Relaxed structures from a DFT study of a vacancy of As in free-standing monolayer arsenene (buckled honeycomb)

They can include metastable forms and reference structures, such as a clean host or a free molecule. Learned potentials proposed many of the starting structures, and made any amorphous part.

A slab (As71, charge +2, net moment 1 μB), relaxed in r2SCAN+rVV10:
71
Lattice="21.371 0 0 -10.6855 18.5078 0 0 0 17" pbc="T T F"
As 7.124 0.014 7.84
As 10.688 0.023 7.848
As 14.252 0.023 7.841
As 17.818 0.014 7.826
As 0.037 0.084 7.822
As 3.538 0.083 7.829
As -1.659 3.077 7.776
As 5.232 3.074 7.787
As 8.872 3.081 7.822
As 12.47 3.089 7.844
As 16.069 3.083 7.814
As 0.064 6.105 7.763
As 3.508 6.105 7.766
As -3.539 6.17 7.756
As 7.109 6.168 7.763
As 10.683 6.167 7.802
As 14.257 6.167 7.8
As -5.331 9.26 7.803
As -1.758 9.254 7.803
As 1.785 9.281 7.792
As 5.328 9.253 7.805
As 8.9 9.26 7.804
As 12.47 9.256 7.807
As -7.117 12.349 7.824
As 10.688 12.349 7.822
As -3.554 12.355 7.843
As -0.003 12.365 7.828
As 3.572 12.364 7.826
As 7.124 12.355 7.839
As -8.9 15.436 7.816
As -1.784 15.445 7.849
As 1.784 15.447 7.835
As 5.354 15.444 7.839
As -5.341 15.46 7.841
As 8.913 15.46 7.832
As 1.784 1.2 9.146
As 8.899 1.033 9.234
As 12.473 1.028 9.244
As 16.045 1.033 9.223
As 5.337 1.051 9.216
As 19.603 1.053 9.202
As 0.12 4.072 9.154
As 3.442 4.068 9.151
As 7.054 4.135 9.175
As 10.659 4.121 9.216
As 14.285 4.121 9.213
As 17.889 4.135 9.166
As -1.761 7.145 9.158
As 5.33 7.147 9.164
As 1.784 7.199 9.159
As 8.887 7.182 9.181
As 12.471 7.184 9.192
As 16.055 7.181 9.177
As -3.551 10.252 9.206
As 0.009 10.282 9.197
As 3.561 10.283 9.197
As 7.121 10.255 9.207
As 10.686 10.268 9.198
As 14.255 10.267 9.198
As -5.354 13.375 9.224
As -1.776 13.368 9.234
As 1.786 13.369 9.217
As 5.347 13.37 9.228
As 8.924 13.377 9.218
As 12.47 13.365 9.211
As -7.156 16.482 9.213
As -3.564 16.46 9.238
As 0.005 16.453 9.233
As 3.568 16.453 9.227
As 7.135 16.462 9.226
As 10.725 16.483 9.207

A slab (As71, charge +2, net moment 1 μB), relaxed in r2SCAN+rVV10:
71
Lattice="21.371 0 0 -10.6855 18.5078 0 0 0 17" pbc="T T F"
As 7.121 0.018 7.835
As 10.685 0.027 7.841
As 14.251 0.028 7.838
As 17.817 0.02 7.825
As 0.035 0.091 7.816
As 3.534 0.089 7.821
As -1.663 3.08 7.789
As 5.227 3.078 7.794
As 8.867 3.084 7.823
As 12.469 3.091 7.843
As 16.069 3.086 7.822
As 0.06 6.103 7.78
As 3.503 6.101 7.778
As -3.539 6.169 7.767
As 7.103 6.166 7.759
As 10.68 6.166 7.792
As 14.258 6.167 7.798
As 5.324 9.249 7.787
As -5.331 9.26 7.799
As -1.76 9.251 7.801
As 1.782 9.272 7.786
As 8.897 9.259 7.782
As 12.47 9.256 7.791
As -7.117 12.35 7.808
As -3.557 12.355 7.831
As -0.007 12.363 7.809
As 3.569 12.363 7.801
As 7.122 12.357 7.812
As 10.687 12.351 7.797
As -8.9 15.439 7.795
As -1.788 15.446 7.833
As 5.352 15.448 7.821
As -5.343 15.462 7.828
As 1.781 15.45 7.817
As 8.911 15.464 7.812
As 1.784 1.192 9.149
As 5.333 1.049 9.214
As 8.897 1.033 9.231
As 12.469 1.028 9.241
As 16.043 1.031 9.226
As 19.604 1.048 9.206
As 0.117 4.07 9.169
As 3.442 4.068 9.166
As 7.053 4.137 9.179
As 10.657 4.125 9.212
As 14.28 4.124 9.215
As 17.885 4.135 9.18
As -1.764 7.151 9.17
As 1.783 7.202 9.171
As 5.33 7.152 9.161
As 8.885 7.187 9.167
As 12.466 7.188 9.182
As 16.05 7.185 9.18
As -3.553 10.257 9.201
As 0.009 10.286 9.187
As 3.56 10.286 9.179
As 7.118 10.258 9.182
As 10.682 10.27 9.176
As 14.25 10.269 9.186
As -5.358 13.376 9.211
As -1.777 13.37 9.218
As 1.784 13.369 9.194
As 5.344 13.369 9.203
As 8.922 13.376 9.193
As 12.466 13.367 9.189
As -7.159 16.482 9.198
As -3.567 16.46 9.227
As 0.002 16.452 9.219
As 3.566 16.451 9.213
As 7.134 16.459 9.213
As 10.724 16.482 9.189

A slab (As71, charge +1), relaxed in r2SCAN+rVV10:
71
Lattice="21.371 0 0 -10.6855 18.5078 0 0 0 17" pbc="T T F"
As 0.116 0.043 7.847
As 3.449 0.039 7.849
As 5.326 3.048 7.836
As 8.89 3.058 7.8
As 12.465 3.062 7.772
As 16.041 3.059 7.792
As 19.606 3.05 7.83
As 0.044 6.097 7.833
As 3.519 6.096 7.837
As 7.116 6.133 7.803
As 10.682 6.144 7.786
As 14.248 6.144 7.781
As 17.815 6.134 7.793
As -1.763 9.209 7.786
As 1.781 9.209 7.807
As 5.325 9.209 7.792
As 8.906 9.228 7.781
As 12.465 9.233 7.787
As 16.024 9.229 7.774
As -3.569 12.34 7.788
As -0.002 12.312 7.791
As 3.564 12.312 7.792
As 7.131 12.34 7.792
As 10.691 12.325 7.803
As 14.24 12.326 7.801
As -1.796 15.407 7.812
As 1.781 15.399 7.792
As 5.359 15.407 7.81
As 12.466 15.416 7.831
As -5.359 15.458 7.837
As 8.922 15.459 7.836
As -3.624 18.466 7.839
As -0.027 18.474 7.789
As 3.588 18.475 7.786
As 7.187 18.467 7.834
As 1.779 2.928 7.851
As 12.467 1.012 9.148
As -3.569 10.252 9.149
As 5.237 1.011 9.228
As 8.88 1.014 9.183
As 16.053 1.016 9.178
As 19.696 1.013 9.223
As 0.041 3.992 9.225
As 3.518 3.99 9.227
As 7.123 4.087 9.195
As 10.688 4.086 9.16
As 14.245 4.087 9.155
As 17.807 4.089 9.186
As -1.779 7.144 9.178
As 5.339 7.144 9.186
As 1.78 7.156 9.221
As 8.905 7.174 9.164
As 12.467 7.172 9.159
As 16.027 7.175 9.156
As -0.004 10.25 9.171
As 3.564 10.25 9.174
As 7.13 10.253 9.155
As 10.684 10.256 9.165
As 14.249 10.256 9.162
As -1.787 13.34 9.174
As 1.781 13.341 9.166
As 5.348 13.342 9.175
As 12.466 13.343 9.194
As -5.365 13.357 9.183
As 8.927 13.359 9.185
As -3.574 16.432 9.225
As -0.002 16.431 9.175
As 3.565 16.432 9.174
As 7.136 16.435 9.223
As -7.185 16.511 9.224
As 10.748 16.515 9.223

A slab (As71, charge +1), relaxed in r2SCAN+rVV10:
71
Lattice="21.371 0 0 -10.6855 18.5078 0 0 0 17" pbc="T T F"
As 0.118 0.058 7.845
As 3.439 0.059 7.844
As 1.78 2.959 7.846
As -1.763 3.07 7.826
As 5.324 3.07 7.821
As 8.89 3.078 7.783
As 12.466 3.079 7.761
As 16.042 3.078 7.787
As 0.041 6.123 7.849
As 3.519 6.123 7.847
As -3.556 6.157 7.808
As 7.117 6.157 7.804
As 10.684 6.166 7.783
As 14.248 6.165 7.786
As -1.766 9.23 7.813
As 1.78 9.23 7.833
As 5.326 9.23 7.811
As 8.908 9.252 7.795
As 12.466 9.255 7.805
As 16.024 9.25 7.798
As -0.003 12.327 7.816
As 3.561 12.327 7.816
As 10.691 12.346 7.821
As 14.241 12.344 7.823
As -3.568 12.357 7.811
As 7.127 12.358 7.809
As -8.906 15.432 7.841
As -1.796 15.422 7.823
As 1.779 15.412 7.807
As 5.355 15.422 7.822
As -5.359 15.476 7.846
As 8.918 15.477 7.845
As -3.626 18.481 7.831
As -0.026 18.489 7.783
As 3.586 18.489 7.784
As 7.186 18.482 7.833
As 12.465 1.031 9.141
As 10.686 4.103 9.147
As 14.244 4.102 9.15
As 5.235 1.034 9.215
As 8.879 1.035 9.169
As 16.052 1.034 9.172
As 19.696 1.034 9.219
As 0.041 4.009 9.227
As 3.521 4.009 9.224
As 7.123 4.103 9.182
As 17.808 4.102 9.187
As -1.782 7.161 9.2
As 1.781 7.171 9.239
As 5.343 7.161 9.197
As 8.908 7.191 9.168
As 12.465 7.188 9.165
As 16.022 7.19 9.172
As -3.572 10.272 9.176
As -0.006 10.267 9.199
As 3.567 10.267 9.198
As 7.132 10.273 9.173
As 10.684 10.277 9.184
As 14.247 10.276 9.186
As -5.364 13.381 9.2
As -1.787 13.361 9.195
As 1.78 13.359 9.189
As 5.347 13.361 9.194
As 8.923 13.381 9.199
As 12.466 13.365 9.212
As -7.187 16.535 9.228
As -3.575 16.456 9.231
As -0.003 16.455 9.182
As 3.562 16.454 9.182
As 7.134 16.455 9.231
As 10.746 16.534 9.229

A slab (As71, charge +1, net moment 2 μB), relaxed in r2SCAN+rVV10:
71
Lattice="21.371 0 0 -10.6855 18.5078 0 0 0 17" pbc="T T F"
As -7.055 18.447 7.715
As 10.612 18.44 7.696
As 17.792 0.014 7.847
As -1.664 3.103 7.805
As 5.223 3.105 7.835
As 0.044 6.149 7.797
As -3.545 6.162 7.814
As 3.525 6.153 7.811
As 7.105 6.163 7.829
As -1.766 9.266 7.838
As 1.779 9.295 7.824
As 5.329 9.267 7.836
As 8.895 15.41 7.843
As 12.466 15.38 7.802
As 7.13 0.017 7.871
As 10.681 0.012 7.921
As 14.239 0.01 7.911
As 8.884 3.076 7.892
As 12.464 3.077 7.923
As 16.044 3.075 7.876
As 10.681 6.156 7.879
As 14.249 6.156 7.874
As -5.332 9.245 7.859
As 8.893 9.245 7.859
As 12.466 9.24 7.868
As -3.553 12.34 7.88
As 7.114 12.34 7.872
As 10.677 12.319 7.858
As 14.255 12.319 7.861
As -0.007 12.372 7.873
As 3.563 12.371 7.868
As -5.335 15.413 7.856
As -1.786 15.441 7.898
As 1.776 15.445 7.903
As 5.341 15.439 7.884
As 1.769 1.311 8.468
As 5.284 1.036 9.186
As 19.636 1.035 9.158
As 7.056 4.134 9.226
As 17.876 4.131 9.206
As 0.018 4.188 9.224
As 3.532 4.195 9.245
As -1.774 7.181 9.195
As 1.777 7.235 9.189
As 5.335 7.192 9.203
As 8.884 7.19 9.235
As 16.049 7.186 9.228
As -3.554 10.262 9.242
As 0.001 10.299 9.221
As 3.559 10.299 9.219
As 7.114 10.267 9.237
As 10.679 10.267 9.24
As 14.252 10.265 9.242
As -5.353 13.358 9.249
As 8.91 13.36 9.24
As 12.464 13.354 9.222
As -7.162 16.451 9.182
As 7.144 16.469 9.233
As 10.714 16.45 9.172
As 8.885 1.038 9.284
As 12.464 1.031 9.304
As 16.042 1.035 9.265
As 10.658 4.128 9.282
As 14.275 4.126 9.275
As 12.466 7.194 9.254
As -1.788 13.378 9.265
As 1.779 13.378 9.258
As 5.347 13.378 9.255
As -3.588 16.468 9.252
As -0.009 16.459 9.286
As 3.567 16.459 9.278

A slab (As71, charge +1, net moment 4 μB), relaxed in r2SCAN+rVV10:
71
Lattice="21.371 0 0 -10.6855 18.5078 0 0 0 17" pbc="T T F"
As -8.904 15.421 7.695
As -7.02 18.484 7.682
As 10.567 18.481 7.655
As 7.123 0.015 7.82
As 10.675 0.005 7.813
As 14.256 0.005 7.809
As 17.811 0.016 7.812
As 8.896 3.077 7.822
As 12.464 3.083 7.801
As 16.032 3.077 7.812
As -3.557 6.162 7.826
As 7.116 6.16 7.836
As 10.682 6.17 7.808
As 14.248 6.17 7.804
As -1.776 9.243 7.807
As 5.336 9.241 7.81
As -5.343 9.253 7.805
As 1.781 9.25 7.817
As 8.903 9.251 7.808
As 12.466 9.252 7.802
As -7.119 12.332 7.782
As -3.557 12.33 7.795
As 0 12.345 7.8
As 3.562 12.345 7.799
As 7.118 12.33 7.793
As 10.68 12.332 7.781
As -5.324 15.406 7.767
As -1.783 15.431 7.802
As 1.782 15.434 7.807
As 5.347 15.432 7.798
As 8.889 15.409 7.764
As -1.753 3.1 7.865
As 5.312 3.099 7.878
As 3.535 6.147 7.88
As 0.025 6.151 7.874
As 1.777 2.766 8.531
As 12.464 13.385 9.131
As -7.141 16.472 9.073
As 10.702 16.482 9.067
As 5.297 0.988 9.18
As 8.91 1.019 9.216
As 12.466 1.018 9.188
As 16.021 1.02 9.208
As 19.638 0.99 9.17
As 7.13 4.095 9.224
As 10.684 4.096 9.19
As 14.245 4.096 9.185
As 17.797 4.095 9.212
As -1.784 7.191 9.209
As 1.778 7.221 9.243
As 5.339 7.19 9.217
As 8.906 7.187 9.199
As 12.465 7.182 9.188
As 16.023 7.187 9.192
As -3.558 10.268 9.183
As -0.004 10.28 9.185
As 3.562 10.281 9.186
As 7.116 10.268 9.184
As 10.686 10.277 9.182
As 14.244 10.276 9.182
As -5.34 13.347 9.17
As 8.9 13.349 9.168
As -1.784 13.359 9.179
As 1.78 13.361 9.183
As 5.344 13.361 9.177
As -3.576 16.438 9.177
As -0.003 16.443 9.192
As 3.566 16.444 9.19
As 7.138 16.442 9.172
As -0.061 4.14 9.335
As 3.613 4.137 9.345

A slab (As71, net moment 1 μB), relaxed in r2SCAN+rVV10:
71
Lattice="21.371 0 0 -10.6855 18.5078 0 0 0 17" pbc="T T F"
As 21.208 0.046 7.544
As 1.538 1.887 7.84
As 6.986 18.475 7.804
As 19.587 3.077 7.91
As 5.289 15.381 7.902
As -8.868 15.46 7.92
As 8.919 15.475 7.859
As 3.467 0.181 8.019
As 5.348 3.141 8.033
As 8.93 3.101 8.046
As 12.468 3.089 8.049
As 16.019 3.081 7.989
As 0.158 5.887 8.026
As 17.831 6.124 8.019
As 3.611 6.152 8.045
As 7.166 6.191 8.032
As -1.721 9.148 8.042
As -5.326 9.239 8.046
As 1.771 9.177 8.029
As 5.372 9.271 7.995
As 8.936 9.273 8.017
As -0.026 12.303 8.039
As 3.531 12.296 7.983
As -7.116 12.36 8.03
As 7.138 12.367 7.953
As 10.705 12.363 7.972
As 1.731 15.4 7.998
As -0.055 18.506 8.04
As 3.489 18.502 7.966
As 7.069 0.022 8.067
As 10.719 6.184 8.062
As 14.27 6.169 8.066
As 12.494 9.267 8.051
As -3.558 12.333 8.06
As -1.825 15.423 8.069
As -5.384 15.523 8.075
As 19.526 0.945 9.091
As 10.712 16.635 9.145
As 7.092 16.452 9.208
As 15.998 0.991 9.299
As 0.159 3.67 9.321
As 5.329 13.357 9.314
As 8.924 13.449 9.295
As 12.453 13.435 9.348
As 3.549 16.431 9.315
As 12.437 1.014 9.392
As 5.265 1.102 9.408
As 8.869 1.051 9.423
As 7.151 4.145 9.41
As 10.703 4.125 9.432
As 14.273 4.097 9.413
As 17.833 4.06 9.366
As 3.652 4.164 9.44
As -1.675 7.01 9.366
As 1.806 7.11 9.412
As 5.395 7.229 9.394
As 8.933 7.23 9.412
As 12.495 7.216 9.437
As 16.075 7.182 9.421
As -3.526 10.225 9.406
As 0.016 10.233 9.41
As 3.565 10.246 9.367
As 7.149 10.329 9.358
As 10.701 10.33 9.385
As 14.272 10.304 9.415
As 1.774 13.343 9.374
As -5.366 13.407 9.411
As -1.787 13.353 9.432
As -0.017 16.444 9.406
As -7.243 16.581 9.396
As -3.589 16.486 9.456

A slab (As71, net moment 1 μB), relaxed in r2SCAN+rVV10:
71
Lattice="21.371 0 0 -10.6855 18.5078 0 0 0 17" pbc="T T F"
As 1.778 3.249 7.654
As -1.723 3.055 7.843
As 5.28 3.055 7.835
As -0.005 6.232 7.813
As 3.563 6.231 7.811
As 1.78 9.309 7.832
As 6.935 0 7.936
As 10.631 0.005 7.916
As 14.302 0.004 7.92
As 17.996 0.001 7.943
As 8.867 3.077 7.889
As 12.466 3.079 7.904
As 16.064 3.077 7.896
As 10.678 6.149 7.925
As 14.252 6.148 7.928
As -3.54 6.154 7.887
As 7.098 6.154 7.881
As 8.901 9.227 7.921
As 16.028 9.225 7.922
As -1.794 9.286 7.864
As 5.353 9.286 7.863
As -3.59 12.362 7.895
As -0.012 12.386 7.868
As 3.573 12.386 7.87
As 7.149 12.364 7.898
As 12.465 15.301 7.931
As -5.381 15.438 7.903
As 8.94 15.44 7.908
As -1.818 15.464 7.911
As 1.78 15.466 7.903
As 5.379 15.465 7.916
As -10.312 18.484 7.901
As -7.497 18.482 7.901
As 12.464 9.221 7.96
As 10.692 12.286 7.953
As 14.237 12.286 7.952
As 0.066 4.137 9.137
As 3.493 4.135 9.133
As 7.055 4.082 9.237
As 17.874 4.083 9.245
As -1.77 7.229 9.234
As 1.78 7.24 9.184
As 5.329 7.227 9.231
As -0.002 10.315 9.219
As 3.561 10.315 9.22
As 1.779 13.393 9.246
As 5.047 1.047 9.262
As 8.795 1.037 9.267
As 12.465 1.031 9.27
As 16.135 1.037 9.274
As 19.886 1.048 9.268
As 10.662 4.082 9.276
As 14.267 4.081 9.28
As 8.873 7.16 9.279
As 12.464 7.155 9.312
As 16.055 7.161 9.284
As 10.667 10.234 9.323
As 14.262 10.234 9.323
As -3.564 10.297 9.262
As 7.123 10.297 9.263
As 12.465 13.286 9.346
As -5.367 13.377 9.285
As -1.801 13.39 9.255
As 5.359 13.39 9.259
As 8.928 13.378 9.289
As -7.198 16.454 9.266
As -3.625 16.459 9.298
As -0.021 16.466 9.285
As 3.579 16.465 9.288
As 7.184 16.459 9.304
As 10.76 16.457 9.267

A slab (As71, charge +1), relaxed in HSE06:
71
Lattice="21.3954 0 0 -10.6977 18.5289 0 0 0 17" pbc="T T F"
As 0.132 0.072 7.835
As 3.433 0.075 7.832
As 1.786 2.945 7.837
As -1.765 3.08 7.818
As 5.333 3.081 7.82
As 8.902 3.087 7.792
As 12.48 3.089 7.774
As 16.059 3.088 7.789
As 0.05 6.131 7.836
As 3.517 6.131 7.837
As -3.559 6.168 7.793
As 7.125 6.168 7.795
As 10.696 6.176 7.786
As 14.265 6.176 7.785
As -1.761 9.248 7.802
As 1.783 9.248 7.831
As 5.328 9.248 7.803
As -5.35 9.265 7.781
As 8.916 9.265 7.782
As 12.481 9.268 7.791
As -7.137 12.364 7.8
As -3.57 12.382 7.804
As -0.001 12.353 7.821
As 3.566 12.352 7.82
As 7.136 12.381 7.802
As 10.704 12.364 7.799
As -1.798 15.449 7.83
As 1.782 15.441 7.819
As 5.363 15.449 7.827
As -8.915 15.457 7.822
As -5.366 15.509 7.836
As 8.932 15.507 7.833
As -3.634 18.51 7.834
As -0.028 18.518 7.798
As 3.592 18.518 7.796
As 7.2 18.51 7.83
As 12.481 1.039 9.149
As 5.233 1.045 9.206
As 8.881 1.044 9.173
As 16.08 1.044 9.169
As 19.728 1.045 9.205
As 0.044 4.012 9.209
As 3.524 4.014 9.21
As 7.132 4.117 9.177
As 10.699 4.115 9.152
As 14.263 4.115 9.15
As 17.83 4.117 9.173
As -1.779 7.171 9.176
As 1.783 7.186 9.226
As 5.346 7.171 9.177
As 8.914 7.207 9.157
As 12.481 7.205 9.156
As 16.048 7.206 9.155
As -3.574 10.29 9.156
As -0.004 10.286 9.191
As 3.571 10.286 9.191
As 7.14 10.29 9.156
As 10.696 10.295 9.16
As 14.266 10.295 9.16
As -5.377 13.405 9.179
As -1.792 13.383 9.191
As 1.783 13.383 9.191
As 5.358 13.383 9.189
As 8.942 13.405 9.177
As 12.481 13.384 9.182
As -3.584 16.482 9.225
As -0.005 16.479 9.189
As 3.571 16.479 9.186
As 7.149 16.482 9.221
As -7.202 16.563 9.208
As 10.766 16.56 9.208

A slab (As71, net moment 1 μB), relaxed in HSE06:
71
Lattice="21.3954 0 0 -10.6977 18.5289 0 0 0 17" pbc="T T F"
As 1.781 3.275 7.674
As -1.712 3.06 7.848
As -0.002 6.247 7.824
As 3.569 6.246 7.825
As 1.784 9.323 7.841
As 6.928 0.002 7.947
As 10.638 0.003 7.919
As 14.322 0.003 7.917
As 18.031 0.002 7.943
As 5.275 3.059 7.851
As 8.871 3.078 7.893
As 12.48 3.08 7.899
As 16.089 3.077 7.891
As -3.537 6.157 7.888
As 7.103 6.157 7.888
As 10.689 6.151 7.92
As 14.271 6.15 7.92
As 8.912 9.232 7.914
As 12.481 9.225 7.947
As 16.05 9.23 7.915
As -1.795 9.298 7.867
As 5.363 9.299 7.867
As 10.707 12.295 7.937
As 14.256 12.293 7.938
As -3.592 12.375 7.892
As -0.012 12.4 7.872
As 3.579 12.401 7.872
As 7.16 12.377 7.891
As 12.482 15.307 7.915
As -5.387 15.454 7.898
As -1.823 15.483 7.914
As 1.782 15.483 7.907
As 5.387 15.483 7.912
As 8.953 15.456 7.894
As -10.307 18.49 7.885
As -7.525 18.489 7.889
As 0.062 4.157 9.148
As 3.501 4.156 9.149
As 7.061 4.083 9.24
As 17.898 4.082 9.239
As -1.773 7.24 9.233
As 5.339 7.241 9.234
As 1.783 7.256 9.192
As -0.002 10.33 9.22
As 3.57 10.33 9.22
As 1.783 13.408 9.243
As 5.371 13.406 9.25
As 10.778 16.463 9.248
As 5.027 1.043 9.262
As 8.799 1.036 9.266
As 12.48 1.03 9.26
As 16.161 1.036 9.264
As 19.931 1.043 9.258
As 10.675 4.083 9.267
As 14.286 4.082 9.267
As 8.886 7.166 9.272
As 12.48 7.159 9.296
As 16.075 7.164 9.273
As 10.682 10.242 9.304
As 14.279 10.24 9.305
As -3.57 10.308 9.254
As 7.137 10.311 9.254
As 12.481 13.292 9.326
As -5.376 13.389 9.271
As -1.804 13.405 9.251
As 8.943 13.392 9.269
As -7.212 16.462 9.251
As -3.635 16.474 9.295
As -0.021 16.484 9.282
As 3.587 16.484 9.281
As 7.2 16.475 9.291

A slab (As71, charge -1), relaxed in r2SCAN+rVV10:
71
Lattice="21.371 0 0 -10.6855 18.5078 0 0 0 17" pbc="T T F"
As 1.779 3.316 7.498
As -0.033 6.199 7.867
As 3.597 6.202 7.871
As 1.779 9.288 7.895
As -1.729 3.018 7.963
As 5.289 3.022 7.974
As -3.535 6.147 8.026
As 7.095 6.146 8.035
As -1.813 9.29 7.964
As 5.375 9.289 7.968
As -3.602 12.377 8.011
As -0.014 12.388 7.971
As 3.571 12.386 7.971
As 7.162 12.374 8.01
As 8.952 15.456 8.049
As 0.454 0.031 8.108
As 3.097 0.039 8.113
As 6.904 0.009 8.147
As 10.622 0.017 8.121
As 14.307 0.015 8.117
As 18.025 0.005 8.139
As 8.862 3.08 8.106
As 12.466 3.081 8.129
As 16.068 3.079 8.097
As 10.684 6.14 8.126
As 14.248 6.14 8.122
As 8.903 9.213 8.073
As 12.466 9.21 8.129
As 16.029 9.214 8.069
As 10.695 12.277 8.09
As 14.236 12.278 8.09
As 12.465 15.303 8.084
As -5.395 15.461 8.053
As -1.825 15.48 8.067
As 1.779 15.48 8.056
As 5.383 15.475 8.063
As 0.145 4.094 9.116
As 3.41 4.099 9.119
As 1.78 7.198 9.213
As -1.759 7.245 9.336
As 5.32 7.248 9.343
As 0.008 10.3 9.294
As 3.551 10.298 9.294
As 7.017 4.088 9.405
As 17.915 4.087 9.393
As 8.853 7.155 9.445
As 16.08 7.154 9.439
As -3.556 10.312 9.375
As 7.116 10.312 9.378
As -5.37 13.39 9.408
As -1.799 13.381 9.369
As 1.779 13.381 9.354
As 5.357 13.377 9.367
As 8.928 13.388 9.407
As -7.211 16.458 9.421
As 3.583 16.455 9.449
As 10.766 16.455 9.417
As 8.776 1.036 9.473
As 12.466 1.024 9.477
As 16.156 1.034 9.465
As 5.02 1.073 9.463
As 19.905 1.07 9.456
As 10.656 4.085 9.492
As 14.278 4.085 9.488
As 12.467 7.159 9.502
As 10.659 10.232 9.471
As 14.274 10.233 9.469
As 12.465 13.279 9.48
As -3.636 16.446 9.468
As 7.193 16.442 9.463
As -0.023 16.456 9.451

A slab (As71, charge -1, net moment 2 μB), relaxed in r2SCAN+rVV10:
71
Lattice="21.371 0 0 -10.6855 18.5078 0 0 0 17" pbc="T T F"
As 0.022 0.006 7.715
As 3.544 0.002 7.729
As 1.78 3.061 7.695
As 7.101 0.009 7.839
As 10.674 0.009 7.838
As 14.253 0.01 7.826
As 17.833 0.011 7.816
As -1.776 3.077 7.788
As 5.334 3.071 7.807
As -0.003 6.137 7.809
As 3.564 6.133 7.815
As -1.792 9.24 7.831
As 1.781 9.233 7.799
As 5.353 9.236 7.832
As -0.008 12.333 7.802
As 3.569 12.332 7.797
As 7.143 12.336 7.841
As -8.901 15.434 7.834
As -1.8 15.429 7.825
As 1.779 15.425 7.799
As 5.361 15.429 7.807
As 8.936 15.435 7.836
As 8.903 3.084 7.883
As 12.463 3.094 7.893
As 16.024 3.087 7.865
As 7.129 6.161 7.878
As 10.688 6.171 7.928
As 14.238 6.173 7.923
As 17.8 6.166 7.867
As 8.916 9.247 7.906
As 12.465 9.251 7.939
As 16.015 9.25 7.906
As -3.581 12.339 7.851
As 10.692 12.338 7.899
As 14.242 12.339 7.906
As -5.37 15.436 7.854
As 19.681 1.014 9.13
As 0.06 4.035 9.123
As 3.494 4.034 9.132
As 5.25 1.011 9.152
As 8.895 1.014 9.225
As 12.468 1.008 9.214
As 16.038 1.016 9.204
As 7.087 4.089 9.223
As 17.841 4.09 9.205
As -1.766 7.186 9.203
As 1.779 7.171 9.167
As 5.324 7.187 9.21
As -3.545 10.284 9.226
As 0.007 10.274 9.169
As 3.555 10.274 9.167
As 7.106 10.287 9.222
As -5.336 13.38 9.243
As -1.776 13.367 9.186
As 1.783 13.362 9.157
As 5.341 13.37 9.173
As 8.897 13.382 9.23
As 12.464 13.407 9.25
As 0 16.444 9.179
As 3.567 16.445 9.168
As -7.156 16.542 9.173
As -3.577 16.461 9.203
As 7.141 16.464 9.18
As 10.716 16.545 9.158
As 10.675 4.099 9.273
As 14.257 4.099 9.263
As 8.887 7.19 9.275
As 12.465 7.194 9.305
As 16.042 7.189 9.269
As 10.678 10.294 9.287
As 14.252 10.292 9.289

A slab (As71, charge -1), relaxed in HSE06:
71
Lattice="21.3954 0 0 -10.6977 18.5289 0 0 0 17" pbc="T T F"
As 1.784 3.342 7.501
As -0.037 6.207 7.868
As 3.604 6.209 7.871
As 1.782 9.3 7.89
As -1.725 3.022 7.979
As 5.292 3.025 7.989
As 7.1 6.15 8.044
As -3.536 6.151 8.036
As -1.816 9.301 7.962
As 5.381 9.301 7.966
As -3.609 12.387 8.011
As -0.015 12.404 7.967
As 3.577 12.402 7.967
As 7.172 12.385 8.011
As 0.457 0.016 8.11
As 3.105 0.025 8.112
As 10.632 0.015 8.122
As 14.327 0.014 8.118
As 18.055 0.005 8.15
As 8.869 3.082 8.109
As 12.48 3.083 8.127
As 16.091 3.081 8.101
As 10.693 6.144 8.13
As 14.266 6.144 8.126
As 8.912 9.218 8.076
As 12.48 9.214 8.133
As 16.048 9.219 8.073
As 10.708 12.284 8.091
As 14.252 12.285 8.092
As 12.481 15.309 8.083
As -5.402 15.475 8.056
As -1.83 15.498 8.07
As 1.781 15.499 8.054
As 5.393 15.495 8.065
As 8.965 15.469 8.053
As 6.903 0.009 8.158
As 0.147 4.11 9.121
As 3.415 4.113 9.124
As 1.782 7.208 9.203
As -1.758 7.258 9.333
As 5.322 7.259 9.339
As 0.008 10.314 9.283
As 3.555 10.313 9.284
As 1.781 13.397 9.345
As 7.028 4.089 9.41
As 17.934 4.088 9.4
As 8.863 7.16 9.445
As 16.098 7.159 9.44
As -3.559 10.322 9.37
As 7.123 10.322 9.374
As -5.377 13.4 9.403
As -1.802 13.394 9.362
As 5.365 13.393 9.36
As 8.941 13.398 9.403
As -7.221 16.468 9.416
As -0.023 16.473 9.446
As 3.588 16.472 9.443
As 10.782 16.464 9.414
As 8.785 1.034 9.47
As 12.481 1.023 9.468
As 16.176 1.034 9.464
As 5.014 1.07 9.469
As 19.946 1.066 9.459
As 10.67 4.084 9.487
As 14.294 4.084 9.483
As 12.481 7.161 9.499
As 10.671 10.239 9.468
As 14.289 10.239 9.467
As 12.479 13.286 9.476
As -3.642 16.461 9.468
As 7.205 16.458 9.462
